Relaxed structures from a DFT study of these cases:
- an O vacancy with added S near the interface of amorphous Al2O3 on amorphous InGa3Zn2O8
- an O vacancy near the interface of amorphous Al2O3 on amorphous InGa3Zn2O8

They can include metastable forms and reference structures, such as a clean host or a free molecule. Learned potentials proposed many of the starting structures, and made any amorphous part.

A periodic cell (Al52Ga30In10O157SZn20), relaxed in HSE06:
270
Lattice="11 0 0 0 11 0 0 0 25.3497" pbc="T T T"
Ga 8.353 3.936 0.222
O 7.85 9.365 0.215
O 0.264 9.896 0.274
In 2.519 3.892 0.415
Zn 7.517 0.309 0.704
Zn 3.585 0.658 0.673
O 5.582 7.191 0.684
Ga 9.566 9.08 0.916
Ga 5.528 5.246 0.959
Ga 3.437 7.333 0.993
O 3.672 5.461 1.123
O 8.934 5.485 1.144
O 5.783 3.188 1.2
In 10.963 6.188 1.233
O 1.501 7.711 1.176
O 8.963 2.848 1.592
Zn 10.909 2.869 1.648
O 0.325 0.985 1.735
O 2.963 2.284 1.666
O 3.271 10.095 1.743
Zn 1.423 9.677 1.887
O 8.955 10.534 2.135
O 6.26 0.349 2.201
O 0.729 4.469 2.318
O 9.848 7.794 2.309
Ga 6.021 2.096 2.617
O 5.966 5.522 2.796
Zn 8.273 6.395 2.763
O 3.916 7.795 2.777
Ga 10.264 0.375 3.125
O 7.226 7.983 3.11
Zn 8.673 3.645 3.28
Ga 5.593 7.288 3.393
Ga 2.81 1.999 3.45
Ga 3.832 9.841 3.459
In 7.264 9.991 3.469
O 0.348 9.829 3.58
O 7.251 2.444 3.946
O 4.628 2.543 3.854
Zn 4.747 4.585 3.918
O 0.9 6.721 3.877
Ga 10.667 8.076 3.952
O 2.865 0.335 4.134
Ga 1.225 4.804 4.057
O 9.956 1.825 4.267
O 8.671 5.218 4.298
Zn 2.753 7.116 4.307
O 5.402 9.675 4.383
O 1.723 2.928 4.554
O 3.053 5.193 4.622
O 8.595 10.657 4.947
O 2.933 8.891 5.03
Zn 1.577 10.321 5.101
Ga 8.262 1.493 5.214
O 5.121 7.157 5.212
Ga 5.452 2.442 5.556
O 5.881 4.249 5.634
O 9.961 8.003 5.613
Zn 10.675 2.862 5.833
O 0.458 4.667 5.783
Ga 4.583 8.797 5.99
O 6.591 1.114 6.085
In 7.794 4.937 6.194
O 8.711 2.824 6.511
In 2.38 3.84 6.494
Zn 4.772 5.801 6.508
Zn 10.7 6.317 6.551
O 4.021 2.438 6.728
In 9.081 9.556 6.703
O 0.522 10.295 6.658
O 4.515 10.397 6.988
O 7.068 9.142 7.236
O 0.929 2.398 7.387
O 1.267 7.092 7.402
Ga 6.284 10.79 7.375
O 9.154 5.691 7.464
Zn 1.537 0.543 7.742
O 3.457 5.102 7.697
O 6.28 5.924 7.744
O 4.205 8.002 7.824
Ga 0.814 8.767 7.751
O 8.832 0.239 8.091
Ga 4.444 1.929 8.432
In 8.051 2.193 8.517
O 10.094 8.872 8.495
O 6.124 1.164 8.68
Zn 2.772 6.681 8.659
Ga 3.857 9.754 8.672
In 6.17 7.785 8.815
O 2.016 9.587 8.825
O 3.166 0.747 8.89
Ga 0.363 2.688 9.147
Ga 5.583 4.802 9.124
O 7.21 3.954 9.239
Zn 8.856 5.117 9.266
O 9.676 3.188 9.549
O 4.494 3.315 9.637
O 5.49 9.675 9.603
O 0.247 0.854 9.706
O 1.552 3.93 9.749
Ga 9.599 10.904 9.779
Ga 9.547 7.886 9.947
O 7.817 7.3 9.975
O 4.898 6.225 10.078
Zn 1.925 0.062 10.353
O 10.135 6.215 10.363
Zn 6.329 0.194 10.532
O 2.001 7.008 10.527
O 8.244 1.002 10.58
Ga 3.027 3.373 10.733
O 9.809 9.468 11.008
In 0.829 5.385 11.214
O 2.959 9.79 11.307
O 2.467 1.771 11.486
In 9.207 2.617 11.663
Zn 7.85 6.357 11.767
Ga 4.473 6.263 11.878
Ga 2.195 8.261 11.866
O 3.103 4.775 11.954
O 5.357 0.828 12.057
O 0.088 3.498 12.124
O 8.389 4.531 12.156
O 6.097 7.003 12.41
Zn 3.658 0.123 12.513
Ga 1.08 1.643 12.758
O 10.303 1.132 12.875
Ga 9.882 9.123 12.867
S 5.653 3.955 13.03
O 3.475 7.438 12.972
O 8.529 7.87 12.994
O 0.655 8.368 13.016
Ga 6.184 1.822 13.317
O 0.636 5.701 13.313
O 1.962 0.139 13.504
O 8.003 2.22 13.634
Ga 6.774 8.297 13.556
Zn 3.46 3.878 13.698
Al 8.04 4.138 13.825
O 6.656 10.083 13.821
Al 0.24 4.109 13.885
O 1.585 2.89 14.019
Al 0.713 7.112 14.302
O 9.74 10.056 14.453
Ga 9.498 0.97 14.611
O 9.637 4.027 14.622
O 7.566 5.603 14.782
Al 3.738 7.513 14.809
O 5.572 1.425 15.079
O 4.163 5.734 15.051
O 5.784 7.617 15.074
O 3.396 9.332 15.072
Al 2.033 10.518 15.127
O 2.088 6.877 15.319
Al 6.531 10.898 15.336
O 10.345 7.332 15.36
Al 5.88 5.773 15.528
O 3.297 3.475 15.666
Al 8.782 6.551 15.765
O 8.125 0.441 15.921
O 10.653 1.957 15.858
Al 1.572 2.562 15.863
O 0.878 4.336 15.861
Al 2.585 5.217 15.925
O 2.366 0.986 16.049
Al 9.98 9.038 15.965
O 0.719 9.707 16.041
O 8.28 8.265 16.098
Al 4.841 2.724 16.156
Al 9.922 3.61 16.403
O 5.919 4.118 16.379
O 5.778 9.838 16.499
Al 6.59 8.218 16.723
Al 4.111 9.398 16.71
O 9.086 5.222 16.931
O 8.219 2.918 16.969
O 4.13 7.699 17.043
O 6.759 6.368 17.126
Al 7.405 4.47 17.318
Al 8.079 1.263 17.494
O 2.974 10.23 17.644
O 4.443 1.959 17.656
O 2.651 5.364 17.663
O 1.665 2.606 17.795
Al 1.223 9.667 17.764
Al 2.805 1.056 17.918
O 10.276 9.161 18.092
O 10.459 3.514 18.204
Al 2.957 7.041 18.178
O 6.658 0.636 18.327
O 1.488 8.008 18.251
Al 1.291 4.379 18.387
O 9.485 0.865 18.485
Al 0.052 1.842 18.544
O 6.899 8.537 18.45
O 1.007 0.249 18.587
O 0.217 5.774 18.611
Al 9.556 5.106 18.948
Al 7.332 6.845 18.913
Al 10.843 7.48 18.959
O 7.6 4.817 19.053
O 9.082 6.907 19.068
Al 5.26 1.574 19.211
Al 9.564 10.29 19.335
Al 6.476 10.071 19.378
O 3.52 0.967 19.662
O 4.818 9.382 19.658
O 3.555 6.834 19.803
O 6.075 2.935 20.13
O 1.976 4.277 20.098
O 6.051 6.457 20.085
O 8.068 10.086 20.2
O 0.583 1.927 20.256
Al 1.083 0.178 20.482
Al 6.24 4.721 20.523
O 5.835 0.487 20.617
Al 5.006 7.859 20.643
O 2.2 9.777 20.595
O 9.868 4.733 20.668
O 0.275 7.534 20.68
Al 3.877 10.499 20.672
Al 3.038 5.526 20.841
O 10.536 10.355 20.769
Al 1.397 3.058 21.264
O 4.457 4.608 21.39
Al 6.673 1.842 21.484
Al 0.127 5.86 21.526
Al 1.822 8.179 21.535
O 6.353 8.614 21.593
O 1.882 6.278 21.931
O 3.681 8.233 21.889
Al 7.709 9.594 21.873
O 8.347 2.365 21.979
O 7.274 4.894 22.03
Al 8.969 4.245 22.15
O 1.096 0.425 22.275
O 2.767 2.466 22.266
O 0.479 4 22.396
O 4.01 10.963 22.473
Al 10.716 10.194 22.589
Al 4.222 3.397 22.662
O 9.189 9.072 22.706
O 7.201 0.114 22.84
O 5.709 2.462 22.844
O 9.856 6.053 22.754
Al 2.569 0.834 23.045
O 0.906 8.851 23.036
Al 6.646 5.779 23.44
O 5.08 6.413 23.394
Al 8.525 1.372 23.463
Al 9.317 7.49 23.538
Al 4.284 7.927 23.487
Al 5.47 10.823 23.51
O 10.026 0.484 23.868
O 9.316 3.791 23.947
O 7.649 7.123 24.029
Al 0.082 3.97 24.073
O 5.455 9.162 24.131
O 4.104 3.486 24.42
O 2.956 8.027 24.64
O 2.148 0.547 24.693
Al 5.758 2.597 24.77
O 6.682 4.598 24.83
Al 1.123 8.395 24.777
O 5.171 0.865 24.901
O 7.575 1.912 24.864
O 0.965 5.151 25.011
O 10.336 7.709 24.975
Al 6.638 8.2 25.048
O 0.557 2.59 25.063
Al 0.438 0.749 25.219

A periodic cell (Al52Ga30In10O157SZn20, charge +4), relaxed in HSE06:
270
Lattice="11 0 0 0 11 0 0 0 25.3497" pbc="T T T"
Ga 8.406 3.85 0.18
O 7.873 9.338 0.244
In 2.655 3.855 0.333
O 0.372 9.875 0.272
Zn 7.325 0.256 0.499
Zn 3.701 0.632 0.695
O 5.679 7.124 0.651
Ga 9.646 9.082 0.883
Ga 5.628 5.195 0.979
O 9.004 5.427 1.003
Ga 3.521 7.276 1.02
O 3.768 5.405 1.125
O 5.913 3.184 1.185
In 0.031 6.164 1.176
O 1.588 7.667 1.188
O 9.183 2.743 1.438
Zn 0.126 2.873 1.572
O 0.52 0.986 1.707
O 3.099 2.297 1.668
O 3.396 10.046 1.739
Zn 1.551 9.611 1.875
O 9.095 10.468 2.131
O 6.356 0.41 2.193
O 0.763 4.508 2.339
O 9.928 7.755 2.273
Ga 6.089 2.143 2.649
Zn 8.355 6.36 2.59
O 6.035 5.473 2.848
O 4.013 7.72 2.805
Ga 10.418 0.346 3.018
Zn 8.924 3.476 3.116
O 7.344 7.897 3.147
In 7.368 9.938 3.284
Ga 2.857 2.037 3.447
Ga 5.69 7.255 3.44
Ga 3.942 9.855 3.459
O 0.467 9.813 3.563
O 4.695 2.591 3.909
Ga 10.724 8.098 3.91
O 7.354 2.54 3.952
Zn 4.741 4.629 3.953
O 8.968 5.124 4.026
O 0.993 6.789 3.983
O 2.993 0.376 4.11
Ga 1.244 4.889 4.054
O 9.992 1.729 4.194
O 5.547 9.646 4.3
Zn 2.858 7.164 4.389
O 1.72 2.948 4.552
O 3.074 5.207 4.734
O 3.108 8.943 5.042
O 8.444 10.617 4.968
Ga 8.277 1.438 5.13
Zn 1.723 10.333 5.059
O 5.251 7.126 5.279
Zn 10.887 2.784 5.615
O 9.975 8.059 5.59
Ga 5.378 2.473 5.652
In 7.963 4.691 5.715
O 5.935 4.276 5.759
O 0.451 4.707 5.777
Ga 4.857 8.885 5.962
O 6.648 1.319 6.316
O 8.863 2.784 6.39
In 2.367 4.064 6.545
Zn 10.567 6.301 6.476
O 0.563 10.459 6.546
In 8.689 9.326 6.571
Zn 5.025 5.846 6.662
O 3.905 2.595 6.753
O 4.535 10.588 6.875
O 6.701 9.006 7.072
O 8.842 5.755 7.193
O 0.993 7.155 7.443
O 0.817 2.612 7.467
Ga 0.633 8.901 7.54
Zn 1.391 0.769 7.618
Ga 6.237 10.808 7.638
O 4.127 8.126 7.729
O 3.445 5.378 7.803
O 8.245 0.044 8.065
In 7.853 2.132 8.12
O 6.145 5.747 8.361
O 9.914 9.053 8.42
Ga 3.675 9.895 8.412
Ga 4.2 1.995 8.458
Zn 2.507 7.043 8.694
O 2.961 0.703 8.797
O 5.954 1.514 8.827
O 1.911 9.399 8.761
Zn 8.101 5.799 8.922
In 5.864 7.906 8.912
Ga 10.891 2.67 9.082
Ga 4.628 5.043 9.327
O 5.406 9.971 9.353
O 10.923 0.785 9.468
O 9.116 2.992 9.509
O 3.696 3.377 9.523
Ga 9.366 10.719 9.622
O 7.723 7.695 9.82
Ga 9.631 7.957 9.894
O 4.364 6.742 10.137
O 0.864 3.697 10.231
Zn 1.609 10.874 10.181
O 9.647 6.188 10.252
O 1.439 6.994 10.504
Zn 6.13 0.331 10.569
O 5.867 4.236 10.628
O 8.09 0.561 10.736
Ga 2.526 3.145 10.921
O 9.988 9.433 11.002
In 0.279 5.415 11.231
O 2.73 9.7 11.219
O 2.051 1.451 11.473
In 8.928 2.211 11.631
Zn 7.656 7.162 11.716
Ga 1.984 8.173 11.794
O 3.005 4.486 11.995
Ga 4.666 6.845 11.959
O 5.119 0.904 12.113
S 5.818 4.768 12.064
O 5.968 8.107 12.231
O 7.329 5.241 12.279
O 9.766 3.967 12.405
Zn 3.504 10.953 12.416
Ga 9.969 9.229 12.917
O 10.146 1.062 13.034
Ga 1.005 1.216 12.977
O 3.276 7.465 12.959
O 0.555 8.219 13.038
O 7.469 2.631 13.132
O 8.438 8.256 13.097
O 0.504 5.512 13.319
Ga 6.198 1.334 13.512
Al 8.262 4.242 13.619
O 1.957 10.839 13.65
Zn 3.588 4.421 13.706
Ga 6.771 8.849 13.749
Al 10.948 3.964 13.926
O 1.189 2.71 13.98
O 6.648 10.632 14.194
Al 0.7 6.953 14.269
O 4.649 5.886 14.494
O 9.952 10 14.604
O 7.783 5.625 14.746
O 9.462 3.65 14.797
Al 3.72 7.431 14.787
Ga 9.703 0.807 14.919
O 6.121 7.798 15.143
O 3.551 9.202 15.108
O 5.541 1.69 15.229
O 2.163 6.586 15.182
Al 2.237 10.411 15.334
O 10.457 7.22 15.44
O 3.249 3.671 15.475
Al 6.124 5.954 15.468
Al 1.464 2.464 15.843
O 0.686 4.223 15.852
Al 8.839 6.573 15.922
Al 6.464 0.304 16.014
O 8.243 0.582 16.015
O 2.469 1.034 15.998
Al 2.233 5.064 16.035
O 10.724 1.812 16.15
Al 10.21 8.937 16.086
O 0.894 9.581 16.146
Al 4.774 2.977 16.224
O 8.521 8.34 16.249
O 5.93 4.316 16.355
Al 9.925 3.582 16.541
O 5.836 9.799 16.657
Al 6.856 8.322 16.804
Al 4.226 9.199 16.79
O 4.11 7.461 16.926
O 9.192 5.215 17.009
O 8.266 2.994 17.102
O 7.007 6.434 17.079
Al 7.441 4.523 17.333
O 3.048 10.208 17.497
Al 8.21 1.376 17.615
O 4.348 2.195 17.698
O 2.616 5.232 17.686
O 1.687 2.595 17.765
O 6.559 0.918 17.853
Al 2.853 1.08 17.897
Al 1.351 9.589 17.883
Al 3.014 6.883 18.2
O 10.43 9.107 18.177
O 10.508 3.473 18.309
O 1.608 7.915 18.31
Al 0.113 1.778 18.527
Al 1.304 4.275 18.546
O 1.109 0.219 18.573
O 9.54 0.827 18.584
O 6.98 8.458 18.554
O 0.296 5.725 18.673
Al 9.619 5.085 18.985
Al 7.423 6.783 19.013
Al 10.931 7.425 19.042
Al 5.329 1.563 19.107
O 7.635 4.834 19.075
O 9.167 6.883 19.131
Al 9.645 10.23 19.377
O 3.611 0.871 19.58
O 4.745 9.197 19.59
O 3.624 6.676 19.809
Al 6.477 9.698 19.754
O 6.181 2.832 20.131
O 6.106 6.39 20.144
O 0.664 1.878 20.242
O 2.067 4.183 20.16
O 8.168 10.057 20.224
O 5.972 0.375 20.371
Al 1.134 0.141 20.487
Al 6.294 4.621 20.541
O 2.211 9.704 20.54
Al 4.971 7.712 20.648
Al 3.882 10.399 20.584
O 9.941 4.713 20.693
O 0.322 7.466 20.762
O 10.609 10.314 20.807
Al 3.108 5.425 20.911
Al 1.484 2.951 21.3
O 4.549 4.514 21.391
O 6.426 8.707 21.355
Al 6.8 1.647 21.466
Al 0.213 5.774 21.591
Al 1.86 8.125 21.569
O 8.456 2.32 21.908
O 3.715 8.196 21.885
Al 7.834 9.591 21.917
O 7.351 4.83 22.026
O 1.964 6.224 21.971
Al 9.016 4.161 22.095
O 1.191 0.391 22.271
O 2.868 2.379 22.259
O 0.592 3.953 22.385
O 4.106 10.905 22.375
Al 4.337 3.275 22.618
Al 10.8 10.178 22.62
O 7.191 0.084 22.714
O 5.794 2.322 22.798
O 9.279 9.031 22.753
O 9.954 5.917 22.866
Al 2.682 0.754 23.023
O 0.996 8.833 23.057
O 5.174 6.419 23.27
Al 6.715 5.741 23.409
Al 5.541 10.793 23.441
Al 8.854 1.682 23.527
Al 9.411 7.42 23.546
Al 4.33 7.89 23.485
O 10.163 0.513 23.883
O 9.432 3.528 23.883
Al 0.191 3.943 24.05
O 7.716 7.107 23.965
O 5.554 9.114 24.042
O 4.232 3.419 24.375
O 2.304 0.478 24.681
Al 5.866 2.567 24.721
O 3.044 7.986 24.665
O 7.648 1.929 24.811
O 6.762 4.556 24.779
Al 1.22 8.373 24.79
O 5.326 0.783 24.909
O 0.759 2.567 25.012
O 1.057 5.119 24.999
O 10.415 7.697 24.977
Al 6.705 8.154 25.009
Al 0.594 0.716 25.202

A periodic cell (Al52Ga30In10O157SZn20, charge +1, net moment 1 μB), relaxed in HSE06:
270
Lattice="11 0 0 0 11 0 0 0 25.3497" pbc="T T T"
O 7.848 9.346 0.2
Ga 8.318 3.933 0.259
O 0.281 9.891 0.279
In 2.544 3.853 0.37
Zn 7.486 0.286 0.632
O 5.554 7.15 0.572
Zn 3.616 0.626 0.683
Ga 9.569 9.078 0.917
Ga 5.526 5.221 0.952
Ga 3.436 7.301 1.007
O 3.67 5.427 1.099
O 8.925 5.498 1.089
O 5.816 3.183 1.168
In 10.968 6.185 1.244
O 1.508 7.699 1.19
O 8.985 2.85 1.589
O 0.346 0.99 1.742
O 2.993 2.268 1.651
Zn 10.93 2.871 1.653
O 3.28 10.057 1.735
Zn 1.428 9.658 1.905
O 8.96 10.535 2.105
O 6.25 0.35 2.156
O 0.7 4.481 2.328
O 9.841 7.786 2.309
Ga 6.006 2.093 2.603
Zn 8.263 6.368 2.742
O 5.958 5.519 2.783
O 3.933 7.758 2.775
Ga 10.256 0.374 3.114
O 7.219 7.969 3.051
Zn 8.693 3.593 3.31
Ga 2.802 2.006 3.439
Ga 5.602 7.28 3.431
In 7.261 9.982 3.403
Ga 3.842 9.829 3.454
O 0.337 9.828 3.58
O 4.619 2.546 3.846
O 7.232 2.425 3.934
Zn 4.739 4.593 3.93
O 0.892 6.735 3.89
Ga 10.652 8.078 3.956
O 2.879 0.334 4.107
Ga 1.212 4.814 4.058
O 9.915 1.825 4.25
O 8.648 5.202 4.284
Zn 2.751 7.116 4.317
O 5.422 9.639 4.349
O 1.699 2.928 4.537
O 3.035 5.196 4.621
O 8.559 10.648 4.912
O 2.962 8.89 5.02
Zn 1.602 10.319 5.078
Ga 8.211 1.472 5.215
O 5.153 7.13 5.242
Ga 5.405 2.427 5.567
O 5.849 4.237 5.643
O 9.926 8.002 5.616
Zn 10.645 2.852 5.802
O 0.413 4.668 5.766
Ga 4.637 8.798 5.987
O 6.558 1.119 6.123
In 7.757 4.928 6.178
O 8.673 2.824 6.493
In 2.321 3.855 6.503
Zn 4.747 5.785 6.56
Zn 10.637 6.293 6.555
O 0.521 10.345 6.617
O 3.959 2.455 6.724
In 8.96 9.517 6.654
O 4.495 10.418 6.954
O 6.96 9.09 7.153
O 0.856 2.404 7.364
O 1.159 7.126 7.408
O 9.092 5.675 7.483
Ga 6.262 10.786 7.453
Zn 1.546 0.589 7.682
O 3.36 5.142 7.694
Ga 0.759 8.825 7.689
O 6.235 5.864 7.817
O 4.184 8.002 7.805
O 8.617 0.193 8.047
Ga 4.372 1.973 8.436
In 7.963 2.212 8.458
O 10.044 8.988 8.504
Zn 2.694 6.729 8.62
Ga 3.823 9.758 8.611
O 6.053 1.229 8.701
In 6.158 7.778 8.802
O 1.994 9.551 8.797
O 3.112 0.755 8.884
Ga 0.255 2.627 9.131
Ga 5.56 4.814 9.277
Zn 8.78 5.115 9.306
O 7.165 3.929 9.366
O 9.563 3.104 9.545
O 5.496 9.737 9.485
O 0.149 0.782 9.627
O 4.386 3.34 9.666
O 1.476 3.825 9.73
Ga 9.532 10.796 9.68
O 7.861 7.377 9.948
Ga 9.623 7.872 9.922
O 4.977 6.361 10.134
O 10.132 6.183 10.337
Zn 1.816 10.957 10.295
Zn 6.249 0.217 10.511
O 1.962 6.975 10.489
O 8.191 0.838 10.606
Ga 2.908 3.234 10.769
O 9.892 9.433 11.026
In 0.84 5.332 11.163
O 2.928 9.744 11.28
O 2.307 1.616 11.485
In 9.057 2.461 11.644
Zn 7.854 6.762 11.844
Ga 2.239 8.18 11.836
O 10.819 3.494 12
O 2.799 4.514 12.042
Ga 4.889 6.582 11.96
O 5.293 0.831 12.091
O 8.155 4.837 12.177
O 6.198 7.813 12.28
Zn 3.566 0.11 12.463
S 5.731 4.47 12.516
Ga 1.037 1.512 12.854
Ga 10.019 9.178 12.892
O 10.216 1.111 13.014
O 3.54 7.398 12.968
O 0.719 8.318 13.014
O 8.582 8.054 13.192
O 0.504 5.66 13.279
O 7.721 2.438 13.372
Ga 6.355 1.195 13.5
O 1.929 0.045 13.569
Al 0.081 4.035 13.67
Zn 3.69 4.258 13.672
Al 7.991 4.205 13.827
Ga 6.875 8.67 13.759
O 1.302 2.836 14.072
O 6.733 10.473 14.202
Al 0.689 7.049 14.272
O 9.891 10.01 14.547
O 9.597 3.978 14.594
Ga 9.748 0.849 14.828
O 7.565 5.638 14.824
Al 3.733 7.531 14.813
O 4.228 5.776 15.044
O 5.868 7.72 15.105
O 3.452 9.317 15.112
O 5.593 1.571 15.192
O 2.095 6.818 15.248
Al 2.101 10.503 15.215
O 10.392 7.324 15.396
O 3.286 3.532 15.499
Al 5.912 5.881 15.595
Al 8.807 6.605 15.771
Al 1.543 2.571 15.867
Al 2.552 5.21 15.938
Al 6.544 0.235 15.997
O 8.318 0.544 15.999
O 2.402 1.024 16.049
O 10.71 1.949 16.041
O 0.873 4.335 16.076
Al 10.079 9.004 16.062
O 0.796 9.687 16.122
Al 4.803 2.839 16.192
O 8.337 8.312 16.162
Al 10.019 3.714 16.407
O 5.926 4.197 16.375
O 5.79 9.813 16.662
Al 6.673 8.253 16.816
Al 4.135 9.343 16.777
O 8.32 3.058 16.875
O 9.148 5.31 16.936
O 4.106 7.638 17.041
O 6.794 6.404 17.156
Al 7.45 4.537 17.281
Al 8.255 1.471 17.511
O 2.995 10.25 17.633
O 4.341 2.111 17.683
O 2.706 5.341 17.667
O 6.616 0.989 17.812
O 1.678 2.598 17.826
Al 1.277 9.659 17.841
Al 2.809 1.089 17.932
O 10.305 9.158 18.122
Al 2.968 7.001 18.22
O 10.462 3.539 18.25
Al 1.292 4.38 18.338
O 1.522 7.999 18.318
O 1.011 0.247 18.61
O 9.504 0.926 18.587
Al 0.087 1.867 18.553
O 0.254 5.795 18.622
O 6.921 8.462 18.554
O 7.626 4.809 19.037
Al 9.6 5.112 18.954
Al 7.357 6.774 18.989
Al 10.858 7.475 19.015
Al 5.332 1.561 19.089
O 9.104 6.897 19.129
Al 9.589 10.309 19.352
O 3.57 0.916 19.631
O 4.706 9.227 19.655
O 3.55 6.755 19.843
Al 6.438 9.696 19.76
O 6.142 2.849 20.133
O 1.955 4.256 20.09
O 6.05 6.384 20.136
O 8.128 10.071 20.218
O 5.97 0.398 20.348
O 0.58 1.91 20.278
Al 1.062 0.172 20.499
Al 6.239 4.627 20.532
O 2.143 9.736 20.573
Al 3.807 10.424 20.601
O 9.895 4.742 20.675
O 0.264 7.499 20.744
Al 4.927 7.725 20.688
O 10.535 10.342 20.807
Al 3.027 5.448 20.866
Al 1.409 3.037 21.26
O 4.465 4.524 21.358
O 6.407 8.7 21.368
Al 6.75 1.672 21.477
Al 0.148 5.815 21.565
Al 1.804 8.152 21.569
O 8.406 2.36 21.938
O 3.653 8.24 21.913
Al 7.787 9.627 21.915
O 7.297 4.852 22.022
O 1.898 6.239 21.963
Al 8.976 4.212 22.099
O 1.118 0.4 22.287
O 2.774 2.432 22.253
O 0.493 3.97 22.4
O 4.039 10.955 22.382
Al 4.258 3.312 22.618
Al 10.736 10.204 22.625
O 7.109 0.112 22.702
O 5.736 2.378 22.798
O 9.874 5.957 22.836
O 9.219 9.064 22.765
Al 2.602 0.803 23.028
O 0.915 8.841 23.062
O 5.119 6.444 23.194
Al 6.655 5.765 23.401
Al 4.271 7.903 23.502
Al 5.471 10.82 23.456
Al 8.79 1.741 23.564
Al 9.345 7.451 23.557
O 10.084 0.552 23.902
O 9.34 3.588 23.937
O 7.65 7.126 23.968
O 5.488 9.138 24.042
Al 0.11 3.97 24.076
O 4.143 3.458 24.376
O 2.193 0.525 24.683
Al 5.774 2.558 24.732
O 2.961 7.998 24.654
O 7.578 1.915 24.848
O 6.696 4.604 24.795
Al 1.133 8.385 24.799
O 5.184 0.826 24.877
O 0.97 5.154 25.014
O 10.347 7.698 24.991
Al 6.646 8.188 25.012
O 0.627 2.599 25.07
Al 0.492 0.745 25.237
